Relaxed structures from a DFT study of interstitial H near the interface of SiO2 on Si0.75Ge0.25(110) strained to Si

They can include metastable forms and reference structures, such as a clean host or a free molecule. Learned potentials proposed many of the starting structures, and made any amorphous part.

A periodic cell (Ge24H7O73Si128, charge -1), relaxed in r2SCAN:
232
Lattice="10.8886 0 0 0 11.5491 0 -0.1192 0.8476 31.2664" pbc="T T T"
Si 1.516 0.344 0.633
Si 7.937 2.165 0.634
Si 1.502 4.099 0.553
Si 7.97 6.101 0.614
Si 1.452 7.915 0.601
Si 2.85 6.046 0.664
Si 2.727 9.89 0.682
Si 6.627 0.226 0.849
Si 2.914 2.225 0.791
Si 6.697 4.148 0.825
Si 6.706 8.055 0.805
Si 8.081 9.955 0.784
Si 0.003 0.305 2.504
Si 9.495 2.206 2.457
Si 0.011 4.13 2.457
Si 9.492 6.039 2.456
Ge 0.016 7.964 2.544
Si 9.527 9.93 2.62
Si 4.022 6.067 2.701
Si 3.988 9.912 2.678
Si 5.351 0.254 2.785
Si 4.065 2.199 2.796
Ge 5.411 4.146 2.799
Ge 5.403 8.008 2.775
Si 1.238 0.276 4.537
Si 8.156 2.2 4.461
Si 1.284 4.168 4.485
Si 8.202 6.055 4.488
Si 6.783 0.293 4.619
Ge 2.613 2.208 4.639
Si 2.667 6.057 4.595
Si 1.294 7.952 4.592
Ge 2.644 9.907 4.622
Ge 8.184 9.909 4.605
Si 6.857 4.142 4.653
Si 6.82 7.954 4.662
Si 10.85 0.251 6.504
Ge 9.463 2.175 6.474
Ge -0.022 4.156 6.489
Si 5.467 4.15 6.549
Si 4.076 6.048 6.498
Si 9.496 6.095 6.46
Si -0.026 7.986 6.54
Si 5.453 0.262 6.558
Ge 4.071 2.213 6.588
Si 5.43 7.976 6.562
Si 4.076 9.902 6.554
Si 9.51 9.894 6.58
Ge 8.121 6.065 8.417
Ge 1.341 0.271 8.468
Si 6.786 0.268 8.487
Si 2.699 2.224 8.53
Si 8.122 2.192 8.462
Si 1.329 4.109 8.477
Si 6.77 4.105 8.487
Ge 2.714 6.052 8.467
Si 1.333 7.998 8.47
Si 6.744 8.008 8.518
Si 2.734 9.877 8.494
Si 8.143 9.901 8.496
Si 9.483 2.188 10.389
Si -0.017 4.087 10.407
Si 4.071 6.085 10.424
Ge 9.537 6.062 10.396
Si 0.013 8.019 10.427
Si 9.508 9.9 10.413
Si -0.038 11.82 10.435
Ge 5.402 11.815 10.443
Si 4.007 2.203 10.465
Ge 5.414 4.125 10.456
Si 5.426 7.987 10.473
Si 4.03 9.863 10.465
Si 8.128 2.19 12.318
Ge 2.672 6.063 12.347
Si 2.675 2.186 12.395
Si 1.313 4.1 12.351
Si 6.777 4.092 12.412
Ge 8.131 6.051 12.385
Si 1.302 8.018 12.405
Si 6.739 7.991 12.432
Si 2.703 9.898 12.416
Ge 8.158 9.897 12.387
Si 1.339 11.804 12.358
Si 6.769 11.832 12.401
Si 4.049 2.167 14.307
Ge 9.513 2.213 14.251
Si 0.003 4.147 14.298
Si 5.42 4.069 14.333
Ge 4.094 6.063 14.326
Si 9.524 6.06 14.311
Ge 0.012 11.778 14.349
Si 5.414 11.822 14.324
Si -0.033 7.977 14.355
Si 5.422 8.03 14.393
Si 4.025 9.916 14.39
Si 9.481 9.863 14.376
Si 1.448 4.091 16.159
Ge 8.075 6.048 16.204
Si 2.771 2.16 16.267
Ge 8.197 2.189 16.27
Si 6.732 4.087 16.273
Si 2.719 6.028 16.254
Si 8.076 9.905 16.264
Si 1.343 11.841 16.342
Si 6.75 11.822 16.257
Ge 1.297 7.967 16.368
Si 6.689 8.015 16.387
Si 2.706 9.917 16.381
Si 0.186 4.186 18.083
Si 9.512 5.931 18.065
Si 4.107 2.172 18.221
Si 9.659 2.317 18.184
Si 5.43 4.107 18.246
Si 4.022 5.991 18.191
Si 9.397 9.957 18.184
Si 5.452 11.79 18.22
Si 10.659 7.965 18.261
Si -0.045 11.8 18.273
Si 5.287 7.937 18.365
Si 4 9.967 18.386
H 3.18 2.159 19.391
O 8.601 2.744 19.374
O 8.589 5.494 19.363
O 1.048 4.327 19.497
O 3.065 6.021 19.527
O 6.441 11.73 19.532
O 6.372 4.108 19.605
O 8.505 10.08 19.566
O 0.853 11.574 19.632
O 6.093 7.645 19.786
O 3.122 10.269 19.758
Si 7.952 4.119 19.95
Si 1.914 5.344 20.43
Si 0.269 7.917 20.547
Si 7.406 10.839 20.482
Si 1.773 10.643 20.596
O 0.995 6.536 21.017
O 1.077 9.245 21.003
H 9.832 7.958 21.187
Si 6.081 8.158 21.325
O 6.596 9.694 21.279
O 8.28 4.102 21.5
O 8.077 11.86 21.527
O 2.563 4.536 21.648
O 4.585 8.162 21.96
O 1.971 11.459 21.957
O 6.976 7.171 22.264
O 3.109 2.111 22.517
O 4.999 3.96 22.569
Si 3.4 3.687 22.717
Si 7.723 0.793 23.042
O 6.632 1.982 23.028
Si 8.753 4.58 22.956
O 9.185 6.147 22.995
Si 2.133 0.987 23.157
O 10.011 3.706 23.436
Si 8.088 7.256 23.47
Si 6.115 3.386 23.617
Si 4.408 8.319 23.576
O 8.392 8.842 23.625
O 9.087 1.262 23.736
O 0.762 1.687 23.66
O 7.406 4.34 23.839
O 7.047 11.127 23.808
O 3.184 9.287 23.946
Si 10.248 2.277 24.18
O 2.956 4.036 24.241
O 4.059 6.852 24.191
O 5.801 8.893 24.151
Si 7.209 9.664 24.45
O 2.809 11.811 24.433
O 5.355 3.278 25.048
O 7.816 6.82 25.027
O 0.889 10.213 24.959
Si 2.504 10.318 25.008
H 0.405 9.403 25.127
Si 3.904 3.801 25.547
O 10.149 2.547 25.779
Si 3.613 6.71 25.752
O 2.01 6.974 25.888
O 7.507 9.764 25.993
O 10.29 7.165 26.1
O 9.085 4.888 26.309
O 3.993 5.232 26.298
Si 8.811 6.483 26.264
O 3.255 2.694 26.506
O 3.093 10.08 26.492
H 6.001 12.125 26.483
O 4.43 7.823 26.551
H 8.195 11.85 26.59
Si 9.472 3.448 26.941
Si 0.792 7.091 26.938
Si 6.943 11.065 26.973
Si 4.258 9.266 27.302
O 5.575 10.077 27.431
O 8.138 2.833 27.626
O 8.153 7.032 27.63
O 1.373 1.364 27.803
O 0.951 8.419 27.828
Si 2.652 2.329 27.943
O 0.847 5.865 27.971
O 10.493 3.63 28.191
O 7.404 11.047 28.623
O 9.87 12.152 28.63
O 2.189 3.703 28.685
O 9.65 9.551 28.706
Si 0.793 4.51 28.822
O 3.806 8.788 28.817
O 3.732 1.543 28.859
Si 7.478 3.364 28.998
O 7.431 4.965 28.975
Si 7.45 6.565 28.994
Si 0.318 9.27 29.03
Si 0.545 12.195 28.985
O 5.948 2.878 29.113
O 5.935 7.119 29.115
Si 8.896 10.941 29.12
O 1.108 10.682 29.154
Si 4.754 7.97 29.832
Si 4.802 2.101 29.923
O 8.331 2.906 30.32
O 8.347 7.016 30.29
O 0.722 1.415 30.409
O 0.543 4.849 30.391
O 0.468 8.546 30.479
O 3.798 6.947 30.671
O 5.479 0.939 30.82
H 3.561 10.761 30.817
O 8.954 10.959 30.759
O 3.999 3.098 30.925
O 5.473 8.995 30.864
H 5.59 5.033 30.99

A periodic cell (Ge24H7O73Si128, charge -1), relaxed in r2SCAN:
232
Lattice="10.8886 0 0 0 11.5491 0 -0.1192 0.8476 31.2664" pbc="T T T"
Si 1.417 4.113 0.504
Si 1.421 0.346 0.612
Si 2.792 6.061 0.644
Si 7.898 6.153 0.64
Si 1.41 7.931 0.647
Si 7.864 2.224 0.675
Si 2.668 9.916 0.709
Si 2.803 2.234 0.808
Si 6.63 8.098 0.849
Si 8.018 9.979 0.788
Si 6.579 0.265 0.856
Si 6.62 4.2 0.854
Si 10.851 4.159 2.446
Si 10.831 0.33 2.505
Si 9.442 2.239 2.474
Si 9.436 6.062 2.467
Ge 10.851 7.984 2.568
Si 9.479 9.953 2.613
Si 3.965 6.069 2.691
Si 3.933 9.935 2.697
Si 5.298 0.274 2.788
Si 3.993 2.209 2.799
Ge 5.348 4.156 2.827
Ge 5.33 8.021 2.803
Si 1.191 0.293 4.538
Si 8.118 2.216 4.48
Si 1.241 4.183 4.48
Si 8.157 6.065 4.501
Si 6.742 0.31 4.62
Si 2.624 6.069 4.595
Si 1.254 7.965 4.606
Ge 2.598 9.925 4.639
Ge 8.137 9.921 4.601
Ge 2.57 2.221 4.657
Si 6.812 4.15 4.669
Si 6.775 7.963 4.671
Si 10.817 0.257 6.51
Ge 9.434 2.183 6.488
Ge 10.838 4.162 6.494
Si 4.045 6.054 6.498
Si 9.464 6.099 6.468
Si 5.426 0.269 6.566
Ge 4.043 2.219 6.598
Si 5.437 4.156 6.568
Si 5.4 7.982 6.575
Si 10.831 7.99 6.552
Si 4.048 9.91 6.559
Si 9.478 9.9 6.576
Ge 8.104 6.063 8.431
Ge 1.322 0.269 8.47
Si 6.771 0.268 8.492
Si 2.682 2.222 8.542
Si 8.105 2.193 8.479
Si 1.314 4.108 8.479
Si 6.752 4.105 8.501
Ge 2.697 6.052 8.475
Si 1.316 7.997 8.477
Si 6.729 8.007 8.524
Si 2.717 9.876 8.499
Si 8.127 9.9 8.501
Si 9.48 2.181 10.401
Si -0.019 4.078 10.415
Si 4.067 6.077 10.429
Ge 9.534 6.053 10.403
Si 0.009 8.011 10.438
Si 9.504 9.893 10.416
Si 10.847 11.813 10.443
Si 4.005 2.193 10.472
Ge 5.409 4.117 10.474
Si 5.423 7.978 10.482
Si 4.028 9.855 10.46
Ge 5.4 11.807 10.453
Si 8.139 2.177 12.338
Si 2.687 2.17 12.407
Si 1.325 4.082 12.355
Si 6.784 4.077 12.427
Ge 2.682 6.047 12.358
Ge 8.14 6.034 12.396
Si 1.311 8.002 12.412
Si 6.751 7.974 12.435
Si 2.712 9.883 12.408
Ge 8.168 9.883 12.396
Si 1.348 11.791 12.361
Si 6.781 11.819 12.408
Si 4.071 2.147 14.318
Ge 9.53 2.194 14.273
Si 0.029 4.123 14.307
Ge 4.117 6.039 14.333
Si 9.55 6.031 14.313
Si 5.439 11.802 14.335
Si 5.446 4.046 14.358
Si -0.012 7.952 14.367
Si 5.449 8.003 14.398
Si 9.507 9.843 14.381
Si 4.053 9.892 14.364
Ge 0.033 11.761 14.356
Si 1.477 4.069 16.169
Ge 8.125 6.004 16.216
Si 2.803 2.139 16.282
Ge 8.237 2.159 16.311
Si 6.765 4.054 16.302
Si 2.758 6.001 16.271
Si 2.735 9.886 16.332
Si 8.115 9.879 16.273
Si 1.377 11.817 16.343
Si 6.783 11.794 16.27
Ge 1.327 7.936 16.377
Si 6.751 7.972 16.376
Si 0.237 4.158 18.11
Si 9.557 5.9 18.089
Si 4.142 2.135 18.241
Si 9.71 2.289 18.236
Si 4.082 5.957 18.205
Si 9.438 9.93 18.196
Si 5.478 11.748 18.229
Si 5.481 4.064 18.293
Si 5.368 7.89 18.343
Si 10.703 7.936 18.285
Si 4.067 9.882 18.292
Si 0.007 11.761 18.288
H 3.206 2.112 19.404
O 8.662 2.729 19.425
O 8.623 5.475 19.379
O 1.135 4.302 19.497
O 3.115 6.036 19.529
O 6.458 11.69 19.545
O 6.43 4.072 19.645
O 3.129 10.027 19.629
O 8.54 10.071 19.567
O 0.944 11.494 19.608
O 6.143 7.661 19.794
Si 8.012 4.103 20.011
Si 1.997 5.31 20.445
Si 1.877 10.534 20.532
Si 7.463 10.848 20.499
Si 0.325 7.864 20.575
O 1.062 6.487 21.045
O 1.107 9.204 21.041
H 9.88 7.885 21.201
Si 6.151 8.167 21.335
O 6.687 9.693 21.323
O 8.141 11.889 21.507
O 8.36 4.128 21.553
O 2.707 4.497 21.622
O 2.341 11.358 21.804
O 4.664 8.196 21.992
O 7.037 7.178 22.282
O 3.29 2.059 22.506
O 5.128 3.937 22.604
Si 3.527 3.635 22.704
Si 2.137 0.978 22.925
O 0.691 1.629 22.924
Si 8.877 4.549 23.027
Si 7.928 0.819 23.058
O 6.824 2.004 23.118
O 9.26 6.146 23.074
O 10.137 3.701 23.48
Si 8.136 7.234 23.495
Si 4.469 8.372 23.598
O 9.318 1.154 23.72
Si 6.242 3.393 23.674
O 8.47 8.826 23.655
O 7.169 11.151 23.793
O 7.501 4.382 23.897
O 3.254 9.352 23.95
Si 10.513 2.231 24.207
O 3.052 4.016 24.215
O 4.089 6.912 24.215
O 5.86 8.94 24.216
Si 7.295 9.691 24.403
O 2.557 11.837 24.359
O 0.775 10.012 24.749
H 0.414 9.124 24.776
Si 2.354 10.326 24.89
H 0.816 2.254 25.091
O 5.436 3.288 25.095
O 7.779 6.869 25.056
Si 3.961 3.801 25.542
O 9.585 2.526 25.698
Si 3.568 6.713 25.739
O 1.954 6.927 25.854
O 7.604 9.871 25.985
O 10.233 7.215 26.136
O 4.003 5.253 26.284
Si 8.747 6.541 26.315
O 2.834 10.105 26.443
H 6.722 12.243 26.442
O 3.312 2.705 26.526
O 8.975 4.97 26.471
O 4.286 7.877 26.594
Si 9.281 3.439 26.926
Si 0.751 7.048 26.927
Si 6.772 10.879 26.96
O 5.289 10.297 27.133
Si 4.017 9.339 27.237
O 8.064 7.159 27.649
O 7.964 2.883 27.713
O 1.356 1.326 27.771
Si 2.62 2.319 27.916
O 0.757 5.791 27.917
O 1.004 8.328 27.881
O 10.402 3.539 28.14
O 7.441 10.872 28.441
O 9.827 12.056 28.549
O 2.103 3.664 28.666
O 9.664 9.455 28.702
Si 0.681 4.439 28.773
O 3.801 8.998 28.821
O 3.689 1.542 28.867
Si 0.506 12.16 28.935
O 7.324 5.075 29.022
Si 7.372 6.671 29.009
Si 0.34 9.214 29.038
Si 7.361 3.474 29.063
O 5.861 7.258 29.096
O 1.085 10.652 29.122
Si 8.899 10.833 29.079
O 5.828 3 29.188
Si 4.684 8.088 29.832
Si 4.72 2.136 29.951
O 0.456 4.818 30.348
O 8.259 7.116 30.313
O 0.624 1.364 30.377
O 8.245 3.002 30.359
O 0.447 8.549 30.512
O 3.695 7.059 30.613
O 8.816 10.923 30.694
O 5.456 0.971 30.802
H 3.495 10.797 30.839
O 5.41 9.074 30.893
O 3.898 3.096 30.959
H 5.499 5.083 31.029

A periodic cell (Ge24H7O73Si128, charge -1), relaxed in r2SCAN:
232
Lattice="10.8886 0 0 0 11.5491 0 -0.1192 0.8476 31.2664" pbc="T T T"
Si 1.469 0.285 0.344
Si 1.505 4.064 0.541
Si 7.931 2.142 0.639
Si 7.954 6.056 0.646
Si 1.461 7.854 0.632
Si 2.695 9.852 0.626
Si 2.871 2.149 0.723
Si 2.858 6.001 0.692
Si 6.674 4.11 0.838
Si 6.63 0.192 0.855
Si 6.68 7.995 0.882
Si 8.039 9.884 0.872
Si 0.028 0.273 2.377
Si 9.5 2.163 2.446
Si 0.011 4.092 2.45
Si 9.492 6 2.465
Ge 0.003 7.933 2.553
Si 3.94 9.884 2.648
Si 9.54 9.917 2.643
Si 4.013 6.006 2.724
Si 5.322 0.214 2.773
Si 4.005 2.136 2.758
Ge 5.376 4.076 2.8
Ge 5.344 7.97 2.808
Si 1.209 0.246 4.471
Si 8.153 2.162 4.45
Si 1.268 4.13 4.486
Si 8.179 6.018 4.481
Si 6.765 0.265 4.606
Ge 2.593 2.166 4.629
Si 6.841 4.094 4.642
Si 2.646 6.019 4.605
Si 1.285 7.923 4.594
Ge 2.625 9.886 4.611
Ge 8.174 9.885 4.61
Si 6.807 7.928 4.662
Si 10.841 0.224 6.467
Ge 9.451 2.143 6.469
Si 5.457 4.12 6.542
Ge 10.849 4.127 6.487
Si 4.069 6.022 6.498
Si 9.479 6.067 6.453
Si 10.848 7.959 6.537
Si 4.062 9.881 6.542
Si 5.443 0.238 6.551
Ge 4.057 2.185 6.576
Si 5.42 7.955 6.562
Si 9.499 9.871 6.582
Ge 1.33 0.251 8.442
Ge 8.109 6.046 8.413
Si 6.777 0.249 8.482
Si 2.689 2.204 8.521
Si 8.115 2.172 8.459
Si 1.32 4.091 8.473
Si 6.761 4.084 8.482
Ge 2.707 6.033 8.468
Si 1.324 7.979 8.466
Si 6.735 7.992 8.518
Si 2.725 9.859 8.486
Si 8.135 9.883 8.498
Si 9.479 2.175 10.386
Si -0.021 4.075 10.406
Si 4.066 6.073 10.426
Ge 9.531 6.051 10.389
Si 0.009 8.007 10.425
Si 9.504 9.889 10.412
Si -0.041 11.809 10.421
Ge 5.395 11.804 10.44
Si 3.999 2.19 10.458
Ge 5.408 4.112 10.453
Si 5.419 7.976 10.476
Si 4.023 9.852 10.46
Si 8.127 2.185 12.318
Si 1.336 11.799 12.35
Si 2.673 2.182 12.393
Si 1.31 4.095 12.351
Si 6.774 4.087 12.411
Ge 8.128 6.047 12.38
Ge 2.672 6.058 12.352
Si 1.301 8.013 12.404
Si 6.736 7.987 12.435
Si 2.702 9.894 12.414
Ge 8.156 9.893 12.387
Si 6.767 11.828 12.397
Si 4.051 2.171 14.305
Ge 9.515 2.216 14.251
Si 5.423 4.071 14.337
Si 0.005 4.151 14.302
Ge 4.095 6.065 14.334
Si 9.524 6.062 14.304
Ge 0.012 11.78 14.345
Si 5.415 11.825 14.323
Si -0.03 7.979 14.355
Si 5.424 8.032 14.401
Si 4.026 9.918 14.389
Si 9.481 9.864 14.376
Si 1.453 4.102 16.166
Ge 8.081 6.059 16.2
Si 2.775 2.17 16.267
Ge 8.202 2.198 16.273
Si 6.738 4.096 16.278
Si 2.728 6.037 16.272
Si 8.079 9.912 16.265
Si 6.755 11.831 16.254
Si 1.346 11.852 16.339
Ge 1.304 7.976 16.368
Si 6.689 8.022 16.401
Si 2.709 9.928 16.382
Si 0.194 4.204 18.092
Si 9.522 5.952 18.057
Si 4.114 2.186 18.22
Si 9.665 2.337 18.187
Si 4.031 6 18.216
Si 9.409 9.976 18.177
Si 5.459 11.807 18.215
Si 5.442 4.118 18.255
Si 10.67 7.985 18.264
Si -0.038 11.821 18.272
Si 5.285 7.956 18.387
Si 4.002 9.988 18.388
O 8.58 5.523 19.345
H 3.189 2.169 19.394
O 8.613 2.766 19.384
O 1.047 4.349 19.514
O 6.449 11.753 19.531
O 6.381 4.118 19.62
O 3.091 6.009 19.566
O 8.518 10.102 19.563
O 0.856 11.603 19.637
O 6.078 7.691 19.826
O 3.132 10.306 19.764
Si 7.965 4.146 19.946
Si 1.912 5.359 20.454
Si 7.429 10.875 20.471
Si 0.281 7.951 20.551
Si 1.782 10.678 20.6
O 1.002 6.567 21.022
O 1.092 9.277 21.008
H 9.843 7.997 21.189
O 6.636 9.746 21.31
Si 6.086 8.223 21.355
O 8.324 4.159 21.492
O 8.107 11.901 21.511
O 2.525 4.555 21.698
O 4.601 8.289 22.01
O 1.983 11.502 21.961
O 6.958 7.244 22.323
O 3.138 2.144 22.567
O 4.992 4.027 22.569
Si 3.4 3.728 22.755
Si 8.772 4.653 22.948
Si 7.741 0.873 23.002
O 6.654 2.061 22.965
O 9.191 6.223 23.002
Si 2.137 1.023 23.169
O 10.026 3.784 23.45
Si 8.096 7.319 23.504
O 0.764 1.742 23.645
Si 6.132 3.453 23.587
Si 4.414 8.414 23.622
O 9.092 1.334 23.723
O 8.381 8.916 23.656
O 7.414 4.414 23.814
O 7.061 11.234 23.825
O 3.153 9.329 23.997
Si 10.259 2.345 24.172
O 4.124 6.925 24.207
O 5.787 9.025 24.249
O 2.996 4.075 24.291
Si 7.22 9.766 24.44
O 2.768 11.83 24.459
O 5.408 3.295 25.03
O 0.81 10.086 24.967
Si 2.401 10.341 25.025
O 7.828 6.883 25.057
Si 3.978 3.842 25.578
Si 3.634 6.736 25.747
O 10.133 2.566 25.773
H 0.37 10.397 25.787
O 2.028 6.921 25.857
O 7.597 9.933 26.001
O 10.294 7.146 26.135
O 9.042 4.892 26.317
O 4.112 5.291 26.293
Si 8.815 6.494 26.293
O 2.921 10.108 26.544
O 3.386 2.759 26.58
O 4.378 7.899 26.571
H 6.782 12.259 26.642
Si 0.82 7.061 26.922
Si 9.473 3.465 26.951
Si 6.819 10.868 27.094
O 5.337 10.295 27.245
Si 4.09 9.307 27.315
H 0.269 11.102 27.266
O 8.149 2.809 27.624
O 8.132 7.048 27.646
O 1.432 1.41 27.661
O 0.881 5.816 27.932
O 1.048 8.35 27.85
Si 2.68 2.338 27.968
O 10.492 3.632 28.19
O 7.481 10.746 28.558
Si 0.524 11.927 28.568
O 2.215 3.702 28.727
Si 0.807 4.49 28.829
O 9.732 9.419 28.771
O 9.758 12.091 28.758
O 3.75 1.509 28.866
O 7.404 4.95 28.937
O 3.857 8.871 28.861
Si 7.484 3.35 28.998
Si 7.425 6.549 29.001
O 5.963 2.832 29.093
O 5.908 7.12 29.084
Si 0.414 9.168 29.082
Si 8.953 10.779 29.198
O 1.184 10.567 29.315
Si 4.82 2.067 29.927
Si 4.761 7.966 29.859
O 0.802 1.314 30.103
O 8.33 2.918 30.325
O 8.297 6.989 30.31
O 0.531 4.862 30.384
O 0.521 8.378 30.501
O 3.781 6.957 30.668
O 5.523 0.89 30.789
H 3.605 10.645 30.834
O 8.865 10.757 30.81
O 4.039 3.063 30.94
O 5.516 8.966 30.878
H 5.59 5.021 30.982

A periodic cell (Ge24H7O73Si128, charge -1), relaxed in r2SCAN:
232
Lattice="10.8886 0 0 0 11.5491 0 -0.1192 0.8476 31.2664" pbc="T T T"
Si 1.517 0.323 0.628
Si 7.956 2.147 0.647
Si 1.508 4.082 0.551
Si 7.988 6.076 0.632
Si 1.478 7.895 0.604
Si 2.865 6.019 0.689
Si 2.742 9.876 0.688
Si 2.918 2.206 0.786
Si 6.712 4.126 0.835
Si 6.724 8.028 0.834
Si 8.081 9.938 0.797
Si 6.637 0.214 0.863
Si 0.021 0.294 2.511
Si 9.51 2.191 2.469
Si 0.026 4.112 2.463
Si 9.511 6.022 2.466
Ge 0.037 7.947 2.544
Si 9.55 9.916 2.613
Si 4.03 6.047 2.723
Si 3.995 9.899 2.686
Si 5.351 0.244 2.789
Si 4.06 2.184 2.799
Ge 5.416 4.125 2.803
Ge 5.405 7.991 2.789
Si 1.248 0.264 4.545
Si 8.166 2.188 4.467
Si 1.292 4.156 4.494
Si 8.211 6.042 4.491
Si 6.792 0.282 4.618
Ge 2.62 2.196 4.649
Si 2.674 6.044 4.612
Si 1.304 7.94 4.597
Ge 2.653 9.895 4.63
Ge 8.194 9.897 4.596
Si 6.864 4.128 4.656
Si 6.83 7.942 4.669
Si 10.856 0.241 6.508
Ge 9.47 2.166 6.48
Ge -0.017 4.147 6.495
Si 4.085 6.04 6.509
Si 9.501 6.086 6.464
Si -0.021 7.977 6.541
Si 5.463 0.253 6.559
Ge 4.082 2.204 6.593
Si 5.476 4.142 6.552
Si 5.44 7.968 6.569
Si 4.085 9.894 6.559
Si 9.515 9.886 6.577
Ge 8.126 6.06 8.421
Ge 1.347 0.265 8.469
Si 6.792 0.263 8.489
Si 2.705 2.219 8.532
Si 8.127 2.187 8.466
Si 1.336 4.105 8.48
Si 6.776 4.1 8.492
Ge 2.72 6.048 8.474
Si 1.339 7.994 8.471
Si 6.75 8.003 8.526
Si 2.741 9.871 8.497
Si 8.148 9.895 8.494
Si 9.489 2.186 10.391
Si -0.012 4.085 10.408
Si 4.076 6.084 10.431
Ge 9.542 6.061 10.396
Si 0.018 8.018 10.426
Si 9.513 9.898 10.41
Si -0.034 11.818 10.433
Ge 5.406 11.814 10.443
Si 4.012 2.201 10.467
Ge 5.418 4.124 10.458
Si 5.431 7.985 10.481
Si 4.035 9.861 10.466
Si 8.132 2.193 12.319
Si 2.677 2.188 12.395
Si 1.316 4.102 12.351
Si 6.781 4.095 12.414
Ge 2.675 6.065 12.352
Ge 8.135 6.054 12.383
Si 1.306 8.02 12.404
Si 6.742 7.992 12.442
Si 2.707 9.9 12.414
Ge 8.162 9.898 12.383
Si 1.342 11.805 12.354
Si 6.775 11.835 12.4
Si 4.053 2.174 14.305
Ge 9.515 2.221 14.252
Si 5.423 4.075 14.334
Si 0.007 4.154 14.298
Ge 4.097 6.068 14.33
Si 9.527 6.066 14.308
Ge 0.011 11.784 14.34
Si 5.415 11.828 14.319
Si -0.028 7.982 14.353
Si 5.424 8.033 14.406
Si 4.029 9.92 14.386
Si 9.482 9.866 14.372
Si 1.455 4.103 16.157
Ge 8.073 6.057 16.195
Si 6.749 11.83 16.25
Si 2.777 2.171 16.265
Ge 8.192 2.198 16.269
Si 6.729 4.096 16.277
Si 2.728 6.039 16.264
Si 8.064 9.906 16.25
Si 1.347 11.854 16.324
Ge 1.305 7.977 16.363
Si 6.681 8.017 16.411
Si 2.708 9.93 16.372
Si 9.515 5.945 18.049
Si 0.184 4.195 18.074
Si 4.11 2.183 18.222
Si 9.656 2.33 18.179
Si 4.023 6.002 18.213
Si 10.659 7.979 18.246
Si 9.396 9.967 18.154
Si -0.054 11.808 18.238
Si 5.458 11.804 18.216
Si 5.433 4.118 18.257
Si 5.274 7.956 18.406
Si 3.999 9.985 18.377
O 8.579 5.519 19.34
H 3.178 2.162 19.389
O 8.612 2.766 19.377
O 1.038 4.332 19.49
O 3.055 6.021 19.54
O 8.517 10.099 19.542
O 6.458 11.753 19.52
O 6.38 4.117 19.612
O 0.839 11.552 19.585
O 3.118 10.284 19.739
Si 7.963 4.144 19.948
O 6.017 7.7 19.863
Si 1.892 5.349 20.434
Si 0.258 7.934 20.535
Si 7.438 10.875 20.465
Si 1.765 10.653 20.574
O 0.965 6.542 21.004
O 1.088 9.245 20.989
H 9.817 7.987 21.168
O 6.648 9.752 21.303
Si 6.051 8.247 21.397
O 8.314 4.153 21.493
O 8.131 11.906 21.491
O 2.52 4.544 21.662
O 1.936 11.51 21.898
O 4.592 8.353 22.079
O 6.955 7.254 22.32
O 3.12 2.114 22.508
O 4.971 4.001 22.547
Si 3.378 3.689 22.712
O 6.643 2.038 22.933
Si 7.743 0.861 22.986
Si 8.742 4.64 22.96
O 9.164 6.208 23.013
Si 2.125 0.989 23.141
O 9.997 3.78 23.47
Si 8.076 7.317 23.513
O 0.744 1.75 23.576
Si 6.102 3.417 23.566
O 9.067 1.337 23.745
Si 4.403 8.482 23.712
O 8.419 8.897 23.684
O 7.377 4.386 23.813
O 7.065 11.206 23.78
H 1.157 8.803 23.945
Si 10.262 2.329 24.16
O 2.953 4.035 24.244
O 4.132 6.937 24.22
O 3.25 9.418 24.188
O 5.864 8.958 24.293
Si 7.252 9.762 24.445
O 2.729 11.785 24.395
O 0.844 9.477 24.554
O 5.358 3.228 25
O 7.806 6.854 25.063
Si 2.091 10.405 25.18
Si 3.925 3.789 25.526
Si 3.636 6.699 25.742
O 10.165 2.556 25.775
O 2.026 6.883 25.867
H 1.062 11.21 25.929
O 7.608 10.013 26.003
O 10.287 7.097 26.11
O 9.016 4.862 26.331
O 4.069 5.22 26.261
Si 8.805 6.467 26.28
O 3.292 2.701 26.522
H 6.453 12.237 26.519
O 2.898 10.004 26.615
O 4.394 7.779 26.655
Si 9.486 3.442 26.943
Si 0.807 7.069 26.897
Si 6.722 10.898 27.046
Si 4.059 9.213 27.335
O 5.377 10.12 27.387
O 8.174 2.772 27.643
O 8.15 7.039 27.646
O 1.392 1.393 27.841
O 0.982 8.369 27.829
Si 2.679 2.342 27.953
O 0.866 5.856 27.963
O 10.507 3.631 28.192
O 7.502 11.018 28.464
O 9.895 12.097 28.578
O 2.215 3.709 28.707
O 9.681 9.49 28.719
Si 0.812 4.514 28.819
O 3.763 1.542 28.86
O 3.803 8.778 28.902
Si 7.512 3.339 29.005
O 7.47 4.939 28.967
Si 7.465 6.541 29.006
Si 0.365 9.227 29.019
Si 0.569 12.166 28.973
O 5.978 2.861 29.113
O 5.948 7.093 29.13
Si 8.952 10.885 29.096
O 1.126 10.655 29.155
Si 4.828 2.094 29.931
Si 4.774 7.934 29.869
O 8.353 2.881 30.333
O 8.356 6.994 30.305
O 0.681 1.36 30.421
O 0.55 4.846 30.391
O 0.502 8.523 30.479
O 3.844 6.906 30.722
O 8.88 10.948 30.714
O 5.521 0.92 30.803
H 3.584 10.754 30.83
O 4.029 3.077 30.944
O 5.517 8.977 30.868
H 5.622 5.01 30.985
